Relaxed point defects in MgZn5O6 (C2)

Each is one defect in a periodic cell, named by the atoms that it adds and removes. Nearby atoms may have rearranged, and its site needn't be the most stable one. Unless it was free, the lattice is the bulk crystal's, which may come from another functional.

O in place of one Zn atom (Mg6O37Zn29, charge -2), loosely relaxed in r2SCAN:
72
Lattice="-3.0541 6.8298 -6.1077 -3.0541 -6.8298 -6.1077 -10.1794 0 0.0003" pbc="T T T"
O -6.571 -1.128 -10.709
O -11.492 1.241 -10.619
Zn -15.191 -2.25 -10.197
Zn -10.17 -0.001 -10.16
Zn -5.169 2.418 -9.923
O -8.569 1.117 -9.635
O -13.753 -1.233 -9.54
Zn -12.204 -2.254 -9.204
Zn -7.061 -0.036 -9.156
Zn -12.217 2.194 -9.178
O -5.592 -3.456 -8.674
O -10.634 -1.169 -8.628
O -5.573 1.115 -8.551
O -10.704 3.396 -8.637
Zn -14.185 -0.039 -8.156
Zn -9.173 2.278 -8.151
Zn -9.119 -2.3 -8.136
Zn -4.103 4.57 -8.101
O -12.691 -3.428 -7.678
O -7.593 -1.16 -7.621
O -12.705 1.133 -7.576
O -7.62 3.395 -7.589
Zn -11.13 -4.576 -7.2
Zn -6.049 -2.308 -7.135
Zn -11.184 -0.025 -7.123
Zn -6.107 2.286 -7.072
Zn -11.18 4.604 -7.105
O -9.584 5.543 -6.786
O -4.593 -5.744 -6.641
O -9.635 -3.436 -6.615
O -4.533 -1.184 -6.588
O -9.638 1.102 -6.608
O -4.559 3.399 -6.578
Mg -8.156 -4.613 -6.087
Mg -13.212 -2.361 -6.115
Mg -8.126 -0.036 -6.113
Mg -13.22 2.268 -6.094
Mg -8.148 4.575 -6.086
O -11.209 -6.232 -5.953
O -12.281 -5.157 -5.56
O -6.609 -3.448 -5.634
O -11.716 -1.192 -5.6
O -6.618 1.095 -5.606
O -11.716 3.388 -5.61
O -6.594 5.656 -5.578
Zn -5.077 -4.591 -5.094
Zn -10.182 -2.326 -5.082
Zn -5.08 -0.038 -5.1
Zn -10.17 2.284 -5.1
Zn -5.046 4.579 -5.063
O -8.652 -1.175 -4.616
O -3.554 1.118 -4.598
O -8.626 3.4 -4.606
O -3.643 -3.342 -4.525
Zn -7.13 -2.345 -4.073
Zn -2.038 -0.038 -4.075
Zn -7.098 2.287 -4.113
O -5.649 -1.128 -3.592
O -10.687 1.107 -3.587
O -5.569 3.404 -3.569
O -10.673 -3.395 -3.5
Zn -9.152 -0.049 -3.072
Zn -4.057 2.237 -3.054
Zn -4.17 -2.248 -2.999
O -7.636 1.129 -2.657
O -2.583 -1.147 -2.535
Zn -6.166 -0.009 -1.994
Zn -11.165 2.26 -2.036
O -9.71 -1.151 -1.55
O -4.602 1.136 -1.536
Zn -3.091 -0.002 -0.994
Mg -10.091 0.006 -0.008

O in place of one Zn atom (Mg6O37Zn29, charge +1, atomic moments summing to 0.9 μB), loosely relaxed in r2SCAN:
72
Lattice="-3.0541 6.8298 -6.1077 -3.0541 -6.8298 -6.1077 -10.1794 0 0.0003" pbc="T T T"
Zn -13.248 -0.014 -11.209
O -6.62 -1.131 -10.683
O -11.717 1.149 -10.71
Zn -5.142 2.226 -10.193
Zn -10.199 0.011 -10.147
O -13.739 -1.142 -9.67
O -8.66 1.151 -9.682
Zn -12.221 -2.3 -9.159
Zn -7.148 -0.02 -9.159
Zn -12.183 2.254 -9.155
O -5.624 1.138 -8.652
O -10.687 3.424 -8.672
O -5.598 -3.418 -8.65
O -10.7 -1.139 -8.646
Zn -4.083 0.004 -8.16
Zn -14.244 -4.538 -8.146
Zn -9.163 -2.269 -8.139
Zn -9.187 2.263 -8.139
O -12.726 -3.412 -7.618
O -7.651 -1.122 -7.614
O -12.743 1.164 -7.633
O -7.655 3.42 -7.616
Zn -11.211 -4.569 -7.133
Zn -6.11 -2.254 -7.141
Zn -11.213 0.02 -7.149
Zn -6.119 2.277 -7.127
Zn -11.222 4.545 -7.133
O -4.561 -5.702 -6.621
O -9.673 -3.431 -6.627
O -4.569 -1.136 -6.622
O -9.68 1.135 -6.609
O -9.661 5.666 -6.612
O -4.664 3.353 -6.483
Mg -8.155 -4.549 -6.124
Mg -13.241 -2.271 -6.127
Mg -8.149 0.022 -6.111
Mg -13.243 2.316 -6.131
Mg -8.15 4.543 -6.09
Mg -3.068 6.804 -6.101
O -11.728 -5.711 -5.606
O -6.633 -3.421 -5.62
O -11.726 -1.146 -5.611
O -6.631 1.127 -5.595
O -11.716 3.408 -5.599
O -6.644 5.681 -5.573
Zn -10.16 -2.235 -5.153
Zn -5.107 -4.543 -5.109
Zn -5.087 0.02 -5.115
Zn -10.168 2.314 -5.094
Zn -5.094 4.565 -5.053
O -3.557 -3.406 -4.606
O -8.65 -1.125 -4.611
O -3.541 1.141 -4.591
O -8.632 3.415 -4.579
Zn -12.14 0.105 -4.206
Zn -7.135 -2.266 -4.099
Zn -7.108 2.269 -4.062
Zn -2.038 4.553 -4.072
O -10.649 -3.545 -3.769
O -5.574 -1.136 -3.571
O -10.667 1.147 -3.557
O -5.591 3.404 -3.528
Zn -4.204 -2.406 -3.093
Zn -9.156 -0.031 -3.054
Zn -4.061 2.261 -3.049
O -2.446 -1.218 -2.507
O -7.624 1.128 -2.545
O -1.436 -2.05 -2.223
Zn -6.122 -0.024 -2.031
O -9.578 -1.06 -1.495
O -4.571 1.11 -1.52
Zn -3.081 0.082 -0.853

O in place of one Zn atom (Mg6O37Zn29, charge -1, atomic moments summing to 0.9 μB), loosely relaxed in r2SCAN:
72
Lattice="-3.0541 6.8298 -6.1077 -3.0541 -6.8298 -6.1077 -10.1794 0 0.0003" pbc="T T T"
O -14.205 0.135 -11.525
O -6.634 -1.172 -10.68
O -11.521 1.25 -10.66
Zn -10.2 0.005 -10.189
Zn -5.128 2.386 -10.053
O -8.604 1.13 -9.65
O -13.798 -1.255 -9.519
Zn -12.215 -2.245 -9.198
Zn -7.105 -0.022 -9.161
Zn -12.203 2.208 -9.201
O -5.601 -3.462 -8.644
O -10.656 -1.158 -8.639
O -5.588 1.144 -8.642
O -10.707 3.417 -8.644
Zn -9.119 -2.272 -8.159
Zn -14.211 0.007 -8.173
Zn -9.184 2.287 -8.16
Zn -4.095 4.55 -8.139
O -12.709 -3.41 -7.619
O -7.61 -1.134 -7.619
O -12.717 1.152 -7.606
O -7.636 3.415 -7.611
Zn -11.119 -4.453 -7.24
Zn -6.063 -2.275 -7.144
Zn -11.191 0.004 -7.135
Zn -6.125 2.279 -7.114
Zn -11.195 4.578 -7.106
O -9.623 5.578 -6.773
O -4.547 -5.734 -6.605
O -9.615 -3.409 -6.615
O -4.56 -1.127 -6.605
O -9.651 1.127 -6.612
O -4.576 3.394 -6.615
Mg -8.118 -4.574 -6.099
Mg -13.234 -2.263 -6.12
Mg -8.138 -0.006 -6.113
Mg -3.056 2.274 -6.112
Mg -8.164 4.577 -6.09
Mg -13.218 6.75 -6.09
O -11.915 -5.465 -5.664
O -6.592 -3.407 -5.628
O -11.7 -1.158 -5.601
O -6.631 1.125 -5.604
O -11.733 3.393 -5.606
O -6.612 5.663 -5.6
Zn -5.101 -4.575 -5.09
Zn -10.156 -2.281 -5.084
Zn -5.088 0.002 -5.096
Zn -10.186 2.293 -5.102
Zn -5.104 4.533 -5.088
O -3.576 -3.386 -4.595
O -8.634 -1.134 -4.598
O -3.551 1.137 -4.601
O -8.642 3.41 -4.589
Zn -7.122 -2.313 -4.066
Zn -12.211 -0.009 -4.074
Zn -7.132 2.266 -4.085
Zn -12.192 4.543 -4.072
O -10.675 -3.403 -3.551
O -5.608 -1.129 -3.591
O -10.677 1.131 -3.569
O -5.596 3.385 -3.561
Zn -9.159 -0.034 -3.055
Zn -4.062 2.241 -3.056
Zn -4.119 -2.278 -3.038
O -2.566 -1.143 -2.55
O -7.64 1.132 -2.554
Zn -6.105 -0.011 -2.008
Zn -11.178 2.263 -2.025
O -9.705 -1.146 -1.537
O -4.573 1.139 -1.527
Zn -3.056 -0.002 -1.003

Mg in place of one O atom (Mg7O35Zn30, charge +2), loosely relaxed in r2SCAN:
72
Lattice="-3.0541 6.8298 -6.1077 -3.0541 -6.8298 -6.1077 -10.1794 0 0.0003" pbc="T T T"
Zn -13.162 -0.049 -11.21
O -6.574 -1.175 -10.741
O -11.661 1.135 -10.688
Zn -10.148 -0.018 -10.183
O -13.791 -1.057 -9.64
O -8.524 1.153 -9.637
Zn -12.262 -2.227 -9.162
Zn -7.114 -0.362 -9.14
Zn -12.204 2.228 -9.147
Mg -6.964 2.17 -9.136
O -5.612 -3.405 -8.653
O -10.695 -1.114 -8.656
O -10.708 3.42 -8.646
Zn -4.289 0.152 -8.199
Zn -9.238 -2.319 -8.129
Zn -9.355 2.236 -8.041
O -7.553 3.317 -7.695
O -12.757 -3.375 -7.623
O -7.694 -1.192 -7.562
O -12.813 1.135 -7.64
Zn -11.234 -4.526 -7.185
Zn -6.099 -2.283 -7.117
Zn -11.296 -0.024 -7.126
Zn -11.186 4.581 -7.104
Zn -5.908 2.205 -6.884
O -4.533 -5.712 -6.651
O -9.713 -3.433 -6.593
O -4.604 -1.102 -6.64
O -9.718 1.081 -6.575
O -4.498 3.424 -6.592
O -9.601 5.646 -6.626
Mg -8.193 -4.552 -6.114
Mg -3.104 -2.267 -6.106
Mg -8.17 -0.004 -6.085
Mg -13.17 2.272 -6.091
Mg -8.092 4.512 -6.134
O -11.661 -5.753 -5.671
O -6.676 -3.412 -5.603
O -11.768 -1.16 -5.587
O -11.667 3.401 -5.602
O -6.597 5.68 -5.612
O -6.659 1.116 -5.538
Zn -5.205 -4.563 -5.295
Zn -10.176 -2.204 -5.122
Zn -5.081 0.001 -5.077
Zn -10.15 2.285 -5.051
Zn -5.086 4.546 -5.086
O -8.649 -1.128 -4.584
O -3.566 1.152 -4.593
O -8.642 3.456 -4.583
O -3.559 -3.483 -4.518
Zn -11.884 -4.54 -4.261
Zn -7.16 -2.275 -4.064
Zn -12.2 0.039 -4.087
Zn -12.152 4.52 -4.075
Zn -7.15 2.305 -4.021
O -10.612 -3.363 -3.56
O -5.635 -1.127 -3.556
O -10.669 1.134 -3.557
O -5.596 3.427 -3.559
Zn -4.076 2.263 -3.052
Zn -4.06 -2.058 -3.047
Zn -9.158 -0.027 -3.049
O -2.494 -1.11 -2.535
O -7.645 1.136 -2.543
Zn -11.191 2.296 -2.078
Zn -11.164 -2.267 -2.028
Zn -6.123 0.032 -2.009
O -9.653 -1.141 -1.516
O -4.58 1.152 -1.507
Zn -3.053 0.023 -1.018
Mg -10.156 -0.017 -0.021

Mg in place of one O atom (Mg7O35Zn30, charge +4), loosely relaxed in r2SCAN:
72
Lattice="-3.0541 6.8298 -6.1077 -3.0541 -6.8298 -6.1077 -10.1794 0 0.0003" pbc="T T T"
Zn -13.174 -0.036 -11.233
O -6.571 -1.13 -10.727
O -11.691 1.15 -10.691
Zn -10.236 -0.023 -10.2
O -13.726 -1.131 -9.693
O -8.52 1.157 -9.613
Zn -7.535 -0.538 -9.263
Zn -12.193 -2.331 -9.192
Zn -12.19 2.257 -9.159
Mg -6.984 2.176 -9.118
O -5.613 -3.392 -8.659
O -10.687 -1.133 -8.66
O -10.704 3.434 -8.646
Zn -9.273 -2.38 -8.102
Zn -13.925 -0.25 -8.039
Zn -9.398 2.246 -8.016
O -7.529 3.316 -7.684
O -12.761 -3.382 -7.615
O -7.714 -1.196 -7.555
O -12.711 1.141 -7.624
Zn -11.242 -4.556 -7.234
Zn -6.129 -2.3 -7.131
Zn -11.194 -0.062 -7.082
Zn -11.196 4.602 -7.112
O -9.623 5.681 -6.651
O -4.543 -5.699 -6.644
O -9.749 -3.456 -6.563
O -4.606 -1.156 -6.599
O -9.684 1.081 -6.563
Zn -6.088 2.525 -6.551
O -4.487 3.439 -6.63
Mg -8.195 -4.549 -6.118
Mg -3.103 -2.31 -6.069
Mg -8.165 -0.02 -6.066
Mg -13.162 2.279 -6.098
Mg -8.138 4.574 -6.141
O -11.683 -5.752 -5.657
O -6.678 -3.41 -5.597
O -11.769 -1.189 -5.573
O -6.646 1.084 -5.56
O -11.67 3.42 -5.613
O -6.602 5.696 -5.614
Zn -5.232 -4.573 -5.303
Zn -10.141 -2.185 -5.101
Zn -5.065 0.006 -5.063
Zn -10.167 2.291 -5.054
Zn -5.073 4.58 -5.123
O -8.64 -1.129 -4.568
O -3.567 1.162 -4.608
O -8.608 3.426 -4.639
Zn -11.837 -4.297 -4.546
O -3.523 -3.522 -4.48
Zn -7.152 -2.273 -4.06
Zn -12.204 0.05 -4.089
Zn -12.169 4.518 -4.081
Zn -7.148 2.29 -4.002
O -5.63 -1.131 -3.568
O -10.678 1.144 -3.564
O -5.591 3.45 -3.589
O -10.632 -3.368 -3.52
Zn -9.18 -0.021 -3.054
Zn -4.067 2.267 -3.059
Zn -4.062 -2.021 -3.041
O -7.647 1.122 -2.565
O -2.506 -1.089 -2.534
Zn -11.208 2.289 -2.082
Zn -11.162 -2.199 -2.038
Zn -6.113 0.042 -2.034
O -9.653 -1.119 -1.513
O -4.587 1.17 -1.519
Zn -3.062 0.054 -1.026
Mg -10.172 0 -0.035

Mg in place of one O atom (Mg7O35Zn30, charge +3, atomic moments summing to 0.5 μB), relaxed in r2SCAN:
72
Lattice="-3.0541 6.8298 -6.1077 -3.0541 -6.8298 -6.1077 -10.1794 0 0.0003" pbc="T T T"
Zn -13.172 -0.045 -11.221
O -6.58 -1.159 -10.745
O -11.687 1.145 -10.69
Zn -10.207 -0.016 -10.196
O -13.754 -1.105 -9.668
O -8.53 1.155 -9.627
Zn -12.223 -2.288 -9.175
Zn -7.387 -0.472 -9.221
Zn -12.197 2.255 -9.158
Mg -6.922 2.123 -9.113
O -5.614 -3.396 -8.659
O -10.691 -1.124 -8.659
O -10.704 3.429 -8.641
Zn -9.264 -2.357 -8.106
Zn -14.153 -0.087 -8.095
Zn -9.358 2.248 -8.042
O -7.543 3.311 -7.692
O -12.761 -3.381 -7.617
O -7.713 -1.202 -7.551
O -12.753 1.147 -7.633
Zn -11.235 -4.542 -7.218
Zn -6.124 -2.3 -7.125
Zn -11.23 -0.029 -7.11
Zn -11.195 4.594 -7.107
Zn -6.02 2.392 -6.693
O -4.542 -5.7 -6.642
O -9.734 -3.448 -6.57
O -4.611 -1.144 -6.604
O -9.691 1.09 -6.574
O -4.488 3.442 -6.614
O -9.614 5.663 -6.638
Mg -8.193 -4.551 -6.113
Mg -3.098 -2.291 -6.084
Mg -8.163 -0.007 -6.076
Mg -13.167 2.283 -6.096
Mg -8.118 4.544 -6.141
O -11.669 -5.756 -5.675
O -6.678 -3.412 -5.595
O -11.765 -1.165 -5.589
O -11.667 3.413 -5.605
O -6.605 5.693 -5.616
O -6.651 1.093 -5.529
Zn -5.215 -4.565 -5.279
Zn -10.148 -2.177 -5.118
Zn -5.07 0.001 -5.057
Zn -10.158 2.287 -5.054
Zn -5.093 4.559 -5.106
O -8.635 -1.122 -4.575
O -3.567 1.162 -4.604
O -8.624 3.442 -4.612
O -3.538 -3.511 -4.499
Zn -11.859 -4.384 -4.445
Zn -7.152 -2.272 -4.056
Zn -12.204 0.048 -4.09
Zn -12.168 4.523 -4.081
Zn -7.151 2.301 -4.01
O -5.622 -1.136 -3.555
O -10.674 1.14 -3.56
O -5.596 3.441 -3.569
O -10.614 -3.349 -3.548
Zn -9.167 -0.022 -3.051
Zn -4.073 2.266 -3.057
Zn -4.058 -2.071 -3.043
O -7.642 1.127 -2.556
O -2.51 -1.096 -2.541
Zn -11.205 2.291 -2.079
Zn -11.171 -2.22 -2.042
Zn -6.114 0.033 -2.022
O -9.656 -1.127 -1.516
O -4.585 1.164 -1.514
Zn -3.057 0.044 -1.026
Mg -10.168 -0.006 -0.03

Zn in place of one O atom (Mg6O35Zn31, charge +2), loosely relaxed in r2SCAN:
72
Lattice="-3.0541 6.8298 -6.1077 -3.0541 -6.8298 -6.1077 -10.1794 0 0.0003" pbc="T T T"
Zn -13.171 -0.041 -11.218
O -6.588 -1.169 -10.739
O -11.678 1.14 -10.69
Zn -10.179 -0.02 -10.187
O -13.763 -1.101 -9.663
O -8.575 1.183 -9.644
Zn -12.232 -2.288 -9.168
Zn -7.195 -0.319 -9.175
Zn -12.191 2.254 -9.158
Zn -6.781 2.027 -9.072
O -5.613 -3.403 -8.659
O -10.704 -1.125 -8.659
O -10.709 3.438 -8.647
Zn -9.235 -2.322 -8.13
Zn -14.233 -0.026 -8.128
Zn -9.316 2.268 -8.066
O -7.591 3.351 -7.699
O -12.761 -3.387 -7.615
O -7.695 -1.18 -7.579
O -12.77 1.147 -7.634
Zn -11.229 -4.536 -7.176
Zn -6.126 -2.294 -7.127
Zn -11.236 -0.021 -7.115
Zn -11.196 4.597 -7.114
Zn -5.976 2.275 -6.875
O -4.551 -5.699 -6.632
O -9.712 -3.432 -6.594
O -4.609 -1.128 -6.619
O -9.696 1.104 -6.589
O -4.508 3.429 -6.604
O -9.613 5.661 -6.631
Mg -8.189 -4.551 -6.114
Mg -3.095 -2.286 -6.088
Mg -8.162 0.003 -6.093
Mg -13.178 2.286 -6.094
Mg -8.11 4.532 -6.135
O -11.667 -5.747 -5.654
O -6.68 -3.409 -5.606
O -11.766 -1.155 -5.592
O -11.673 3.413 -5.609
O -6.608 5.686 -5.612
O -6.648 1.117 -5.547
Zn -5.193 -4.549 -5.239
Zn -10.175 -2.213 -5.115
Zn -5.081 0.011 -5.063
Zn -10.16 2.284 -5.062
Zn -5.095 4.548 -5.092
O -8.653 -1.12 -4.592
O -3.563 1.159 -4.602
O -8.637 3.442 -4.604
O -3.589 -3.466 -4.52
Zn -11.938 -4.524 -4.249
Zn -7.156 -2.267 -4.071
Zn -12.207 0.036 -4.081
Zn -12.178 4.522 -4.082
Zn -7.147 2.299 -4.027
O -10.625 -3.37 -3.558
O -5.634 -1.121 -3.561
O -10.679 1.142 -3.56
O -5.598 3.427 -3.562
Zn -4.077 -2.109 -3.051
Zn -9.167 -0.022 -3.054
Zn -4.077 2.262 -3.056
O -2.523 -1.108 -2.541
O -7.65 1.137 -2.547
Zn -11.207 2.285 -2.066
Zn -11.182 -2.247 -2.041
Zn -6.121 0.032 -2.022
O -9.669 -1.126 -1.516
O -4.587 1.158 -1.512
Zn -3.057 0.032 -1.02
Mg -10.169 -0.002 -0.015

Zn in place of one O atom (Mg6O35Zn31, charge +4), loosely relaxed in r2SCAN:
72
Lattice="-3.0541 6.8298 -6.1077 -3.0541 -6.8298 -6.1077 -10.1794 0 0.0003" pbc="T T T"
Zn -13.183 -0.028 -11.231
O -6.569 -1.142 -10.729
O -11.687 1.146 -10.69
Zn -10.27 -0.073 -10.218
O -13.726 -1.13 -9.692
O -8.563 1.146 -9.629
Zn -7.467 -0.473 -9.255
Zn -12.199 -2.337 -9.189
Zn -12.193 2.254 -9.159
Zn -7.051 2.207 -9.132
O -5.607 -3.392 -8.656
O -10.692 -1.141 -8.654
O -10.711 3.441 -8.651
Zn -9.248 -2.364 -8.102
Zn -13.939 -0.232 -8.05
Zn -9.426 2.241 -8.01
O -7.557 3.344 -7.673
O -12.75 -3.391 -7.614
O -7.698 -1.179 -7.567
O -12.711 1.14 -7.624
Zn -11.222 -4.554 -7.208
Zn -6.126 -2.293 -7.134
Zn -11.196 -0.063 -7.08
Zn -11.196 4.604 -7.11
O -4.535 -5.705 -6.646
O -9.732 -3.444 -6.565
O -4.597 -1.154 -6.605
O -9.683 1.078 -6.559
Zn -6.074 2.487 -6.643
O -4.488 3.435 -6.63
O -9.622 5.685 -6.646
Mg -8.193 -4.55 -6.118
Mg -3.089 -2.303 -6.088
Mg -8.158 -0.018 -6.069
Mg -13.164 2.277 -6.097
Mg -8.141 4.579 -6.12
O -11.685 -5.745 -5.644
O -6.683 -3.401 -5.601
O -11.768 -1.185 -5.571
O -6.639 1.097 -5.574
O -11.668 3.417 -5.614
O -6.587 5.678 -5.618
Zn -5.251 -4.581 -5.325
Zn -10.153 -2.201 -5.093
Zn -5.066 0.011 -5.072
Zn -10.166 2.29 -5.051
Zn -5.063 4.551 -5.099
O -8.649 -1.129 -4.572
O -3.566 1.159 -4.607
O -8.608 3.424 -4.632
Zn -11.89 -4.353 -4.459
O -3.536 -3.503 -4.501
Zn -7.157 -2.265 -4.064
Zn -12.202 0.053 -4.089
Zn -12.167 4.515 -4.082
Zn -7.135 2.289 -4.013
O -5.638 -1.121 -3.573
O -10.676 1.143 -3.562
O -5.587 3.436 -3.57
O -10.642 -3.382 -3.521
Zn -9.172 -0.016 -3.054
Zn -4.059 2.261 -3.053
Zn -4.064 -1.996 -3.048
O -7.645 1.132 -2.56
O -2.498 -1.095 -2.536
Zn -11.203 2.291 -2.083
Zn -11.152 -2.204 -2.037
Zn -6.114 0.048 -2.03
O -9.649 -1.116 -1.513
O -4.58 1.162 -1.512
Zn -3.053 0.045 -1.025
Mg -10.165 -0.003 -0.029

Zn in place of one O atom (Mg6O35Zn31, charge +3, atomic moments summing to 0.7 μB), relaxed in r2SCAN:
72
Lattice="-3.0541 6.8298 -6.1077 -3.0541 -6.8298 -6.1077 -10.1794 0 0.0003" pbc="T T T"
Zn -13.177 -0.03 -11.227
O -6.58 -1.154 -10.74
O -11.687 1.148 -10.691
Zn -10.226 -0.033 -10.2
O -13.735 -1.129 -9.688
O -8.573 1.175 -9.637
Zn -12.202 -2.32 -9.173
Zn -7.361 -0.394 -9.23
Zn -12.191 2.258 -9.158
Zn -6.858 2.063 -9.073
O -5.61 -3.394 -8.66
O -10.693 -1.131 -8.657
O -10.713 3.445 -8.652
Zn -9.239 -2.343 -8.112
Zn -14.017 -0.188 -8.068
Zn -9.357 2.266 -8.056
O -7.589 3.345 -7.691
O -12.755 -3.391 -7.611
O -7.695 -1.175 -7.576
O -12.732 1.143 -7.628
Zn -11.222 -4.544 -7.188
Zn -6.129 -2.295 -7.131
Zn -11.2 -0.04 -7.097
Zn -11.197 4.604 -7.116
Zn -6.052 2.405 -6.744
O -4.549 -5.696 -6.638
O -9.72 -3.436 -6.578
O -4.602 -1.152 -6.601
O -9.685 1.103 -6.584
O -4.503 3.435 -6.618
O -9.62 5.677 -6.64
Mg -8.188 -4.549 -6.117
Mg -3.088 -2.303 -6.078
Mg -8.163 -0.003 -6.082
Mg -13.173 2.286 -6.1
Mg -8.127 4.562 -6.128
O -11.68 -5.742 -5.646
O -6.681 -3.404 -5.604
O -11.765 -1.169 -5.585
O -6.644 1.103 -5.554
O -11.672 3.417 -5.616
O -6.599 5.689 -5.612
Zn -5.219 -4.563 -5.263
Zn -10.165 -2.21 -5.101
Zn -5.071 0.009 -5.061
Zn -10.162 2.291 -5.061
Zn -5.086 4.551 -5.093
O -8.654 -1.123 -4.584
O -3.565 1.163 -4.609
O -8.62 3.435 -4.618
O -3.58 -3.493 -4.505
Zn -11.937 -4.424 -4.359
Zn -7.155 -2.262 -4.069
Zn -12.207 0.045 -4.087
Zn -12.176 4.517 -4.087
Zn -7.141 2.296 -4.019
O -5.633 -1.123 -3.564
O -10.679 1.146 -3.565
O -5.592 3.433 -3.564
O -10.639 -3.377 -3.538
Zn -9.171 -0.016 -3.057
Zn -4.066 2.263 -3.056
Zn -4.081 -2.088 -3.049
O -7.648 1.136 -2.552
O -2.527 -1.105 -2.546
Zn -11.207 2.289 -2.075
Zn -11.179 -2.219 -2.042
Zn -6.114 0.041 -2.029
O -9.665 -1.12 -1.519
O -4.583 1.163 -1.515
Zn -3.056 0.04 -1.028
Mg -10.172 0.002 -0.028

One O vacancy (Mg12O71Zn60, charge +2), relaxed in r2SCAN:
143
Lattice="-1.0185 2.2766 -12.2156 5.0897 -11.3831 -0.0001 -12.215 0 6.1081" pbc="T T T"
O 0.498 -1.146 -11.722
Zn 2.021 -6.827 -11.219
O -1.521 1.133 -10.708
Zn -0.005 -4.552 -10.179
Zn -0.002 -0.04 -10.193
O 1.518 -7.955 -9.665
O -3.558 -1.125 -9.66
Zn 2.692 -9.391 -9.274
Zn -2.049 -6.842 -9.154
Zn -2.043 -2.301 -9.159
O -0.516 -5.691 -8.653
O -0.516 -1.135 -8.656
O -5.59 1.144 -8.643
Zn 1.015 -2.275 -8.153
Zn 0.98 -6.83 -8.122
Zn -4.075 -4.558 -8.137
Zn -4.127 -0.055 -8.11
O -2.551 -7.965 -7.619
O 2.531 -5.682 -7.622
O -2.566 -3.403 -7.618
O -7.633 -1.147 -7.63
O -2.556 1.131 -7.601
Zn -6.086 -6.826 -7.185
Zn -1.024 -9.098 -7.11
Zn -1.038 -4.542 -7.13
Zn -6.115 -2.293 -7.118
Zn -1.021 -0.029 -7.121
O 0.522 -7.979 -6.604
O -4.58 -5.708 -6.597
O 0.494 -3.404 -6.626
O -4.584 -1.166 -6.583
O -9.654 1.115 -6.628
Mg 2.017 -9.116 -6.089
Mg -3.048 -6.83 -6.109
Mg -8.172 -4.526 -6.135
Mg 1.992 -4.51 -6.099
Mg -3.05 -2.277 -6.095
Mg -8.135 -0.011 -6.121
O -6.621 -7.997 -5.608
O 3.552 -7.997 -5.595
O -1.538 -5.699 -5.606
O -6.633 -3.454 -5.593
O -1.54 -1.138 -5.596
O -6.628 1.123 -5.601
Zn -5.053 -9.114 -5.129
Zn -0.009 -6.821 -5.084
Zn -5.05 -4.511 -5.101
Zn -10.189 -2.276 -5.104
Zn -0.013 -2.273 -5.083
Zn -5.094 0.003 -5.069
O -3.558 -7.967 -4.594
O -8.651 -5.686 -4.584
O 1.541 -5.691 -4.609
O -3.545 -3.402 -4.573
O -8.644 -1.149 -4.612
O -3.558 1.137 -4.584
Zn -6.997 -6.597 -4.395
Zn -2.027 -9.115 -4.076
Zn -2.023 -4.56 -4.071
Zn -7.116 -2.283 -4.078
Zn -2.04 -0.007 -4.058
Zn 3.026 -6.831 -4.011
O -0.508 -7.973 -3.564
O -10.685 -3.417 -3.567
O -0.501 -3.423 -3.563
O -5.6 -1.149 -3.551
O -10.696 1.134 -3.593
O -5.581 -5.694 -3.535
Zn -4.026 -6.845 -3.062
Zn 1.019 -4.577 -3.056
Zn -9.13 -0.059 -3.079
Zn 1.005 -9.135 -3.049
Zn -9.164 -4.536 -3.048
Zn -4.065 -2.283 -3.035
O 2.542 -7.995 -2.531
O -2.542 -5.691 -2.539
O -7.638 -3.415 -2.541
O -2.542 -1.138 -2.528
O -7.654 1.138 -2.546
Zn 4.077 -9.125 -2.031
Zn -1.009 -6.83 -2.039
Zn -6.1 -4.512 -2.03
Zn -1.01 -2.282 -2.041
Zn -6.11 -0.003 -2.034
Zn -5.772 -9.346 -1.943
O 0.492 -10.238 -1.505
O -4.581 -7.945 -1.513
O 0.507 -5.69 -1.521
O -4.582 -3.405 -1.498
O -9.683 -1.12 -1.52
O 0.509 -1.138 -1.51
Zn -2.995 -9.103 -1.002
Zn 2.024 -6.83 -1.018
Zn -3.053 -4.549 -1.011
Zn -8.145 -2.26 -1.014
Zn -3.063 0.014 -1.016
Zn -8.246 -6.583 -0.67
O 3.578 -10.258 -0.494
O -1.509 -7.958 -0.496
O -6.589 -5.692 -0.503
O -1.507 -3.434 -0.515
O -6.612 -1.145 -0.503
O -11.701 1.127 -0.505
Mg 0.001 -9.096 0.004
Mg -5.073 -6.823 0.019
Mg 0.006 -4.563 -0.006
Mg -5.088 -2.261 0.006
Mg -10.175 -0.04 0.033
Mg -0.005 -0.011 -0.012
O -3.591 -10.251 0.485
O 1.52 -7.975 0.512
O -3.57 -5.693 0.512
O -8.664 -3.434 0.492
O -3.567 -1.134 0.521
Zn -7.109 -9.108 1.047
Zn -2.033 -6.814 1.035
Zn -2.067 -2.321 0.977
Zn -7.14 0.007 1.01
Zn -7.109 -4.497 1.058
O -0.527 -10.223 1.512
O -5.592 -7.964 1.512
O -0.501 -5.679 1.519
O -5.574 -3.398 1.522
O -10.686 -1.154 1.527
Zn -4.061 -9.111 2.027
Zn -4.065 -4.56 2.046
Zn -9.153 -2.288 2.038
Zn -4.143 0.002 2.025
O -7.627 -10.254 2.545
O -2.55 -7.968 2.55
O -7.629 -5.708 2.526
O -7.626 -1.147 2.534
Zn -6.104 -6.854 3.06
Zn -6.105 -2.292 3.063
Zn -11.197 -0.032 3.058
O -4.575 -10.262 3.546
O -4.587 -5.701 3.566
O -9.668 -3.43 3.551
Zn -8.139 -4.555 4.06
Zn -8.129 -0.011 4.063
O -6.621 -7.971 4.606
Zn -10.176 -2.285 5.07
O -8.659 -5.695 5.586
